Relaxed surfaces of Sr2Au3Sn5 (Cmc21)

Miller indices refer to the conventional cell with roughly a = 4.7 Å, b = 27.4 Å, c = 7.8 Å. A slab's termination, or an adsorbate's site, needn't be the most stable one. Unless it was free, the lattice is the bulk crystal's, which may come from another functional.

A (151) slab (24 Au, 40 Sn and 16 Sr atoms), relaxed in r2SCAN+rVV10 with the first 28 atoms held:
80
Lattice="9.0966 0 0 -2.9897 16.9192 0 0 0 28.5082" pbc="T T F"
Sn 0.001 2.725 12.465
Sn 0.338 16.276 12.477
Sr 5.713 1.68 12.567
Sn 6.955 5.027 12.556
Sn 3.38 4.244 12.71
Sn 0.256 7.63 12.864
Sn 2.085 10.532 12.965
Au -1.166 13.963 13.057
Sn 4.849 13.12 13.538
Sr 6.05 16.481 13.506
Au 2.534 1.806 13.694
Au 2.871 15.367 13.713
Au 6.749 7.422 14.176
Sr -1.066 10.784 14.206
Sn 1.274 13.199 14.332
Sn 4.804 9.667 14.375
Au 7.593 2.841 14.847
Sn 4.191 6.326 14.865
Sr 1.039 5.066 14.984
Au 2.2 8.472 14.955
Sn 6.655 0.323 15.703
Sn -2.105 13.875 15.715
Sn 4.512 2.625 15.794
Sr 0.28 16.197 15.805
Sn 0.937 1.843 15.948
Sn 6.909 5.228 16.102
Sn -0.358 8.131 16.203
Au 5.488 11.561 16.295
Sn 0.399 14.538 7.794
Sn -0.165 11.175 8.149
Au 2.24 12.459 8.26
Sr 5.769 10.042 8.589
Au 3.202 7.674 8.894
Au -1.783 13.262 8.927
Sn 5.944 1.487 9.163
Sn 2.691 5.053 9.158
Sn 5.706 6.549 9.155
Sr 8.107 4.078 9.253
Sn 0.431 7.31 9.488
Sn 4.581 13.245 9.47
Sn 2.562 10.149 9.689
Au 1.261 16.306 9.836
Sr 2.514 1.975 10.194
Sn -1.662 15.699 10.195
Au 8.378 0.875 10.521
Au 5.102 4.174 10.524
Au 0.05 9.825 10.899
Sr 1.286 13.211 11.033
Sn 3.749 15.64 11.003
Sn -1.952 11.949 11.266
Au 0.985 5.259 11.539
Sn 6.65 8.651 11.545
Au 4.535 11.008 11.669
Sr 3.57 7.464 11.883
Sr 3.619 14.082 16.673
Sn 2.555 10.741 16.785
Au 0.533 13.091 17.006
Au 6.081 16.338 16.969
Au 4.281 4.973 17.289
Sn 2.337 7.141 17.435
Sr 5.614 8.336 17.38
Sn -1.117 10.973 17.485
Au 4.93 0.67 18.066
Sn 1.732 3.845 18.134
Au -0.29 6.058 18.18
Sr 7.696 2.677 18.297
Sn 1.998 0.568 18.862
Sn 1.172 15.004 19.049
Sr -2.142 14.079 19.135
Au 2.95 9.139 19.233
Sn 4.732 11.309 19.194
Sn 4.253 16.439 19.26
Sn 6.228 5.635 19.411
Sn 4.383 3.067 19.457
Au 3.742 13.807 19.709
Sn 0.2 8.291 19.8
Au 7.117 9.97 19.808
Sr 1.235 11.677 19.953
Sr 2.852 6.056 20.467
Sn 5.212 8.352 20.851
